Computed properties of Sr3CdSb2O9 (P-3m1)

This crystal was derived from Sr3ZnSb2O9 (P-3m1; itself a constructed crystal) by replacing Zn by Cd.

How was it computed?
The geometry is from HSE06 (VASP, 520 eV cutoff) under symmetry constraints. Values from r2SCAN (VASP), the machine-learned potential PET-OMat-S and PBEsol (VASP) follow a separate relaxation.

Computing times, on virtual CPUs of a shared Intel Xeon server
Method | k-points | One run
HSE06 (VASP) | 2×2×2 | 7.1 min on 6 CPUs
PBEsol (VASP) | 7×7×5 | 2.4 min on 4 CPUs
r2SCAN (VASP) | 7×7×5 | 3.9 min on 8 CPUs
PET-OMat-S | n/a | under 1 s on 1 CPU
One run is the wall time to compute the 15-atom cell from scratch, at fixed geometry with those k-points, plus any analysis of its bands, orbitals and charges, which differs between methods. Semilocal runs correct the energies, forces and stresses of HSE06 (VASP) for a coarse k-mesh, and a single run's time leaves them out.

A machine-learned potential finds that this structure, once disturbed, distorts and gains at least 46 meV per atom. Spin-orbit coupling is left out of the properties listed below, though the crystal holds Sb. The HSE06 k-mesh is coarse, which can put its gap about 0.1 eV off.

Where are the atoms?
The crystal is trigonal, P-3m1 (No. 164), with a = 5.764 Å, c = 7.163 Å. Its sites are O 3e (0, 1/2, 0), 6i (0.3472, 0.1736, 0.312); Cd 1b (0, 0, 1/2); Sr 1a (0, 0, 0), 2d (1/3, 2/3, 0.348); Sb 2d (2/3, 1/3, 0.163). Cd has 6 O at 2.19 Å; Sb has 6 O at 1.92 to 2.03 Å.

What does the calculation predict?
Property | Method and value
Band gap (eV) | HSE06 gives 2.30, r2SCAN gives 1.32, PBEsol gives 0.61
Formation energy (eV/atom) | HSE06 gives −2.082, r2SCAN gives −2.290, PBEsol gives −2.109
Volume per atom (Å³) | HSE06 gives 13.74, r2SCAN gives 13.76, PET-OMat-S gives 14.25, PBEsol gives 13.74
Harmonic-mean electron mass (m_e) | r2SCAN gives 0.232

In HSE06 the gap is indirect; the valence edge is mainly O p.

What is known of its stability?
At 0 K, PET-OMat-S finds it unstable, with imaginary vibration at the zone centre (down to 161i cm⁻¹).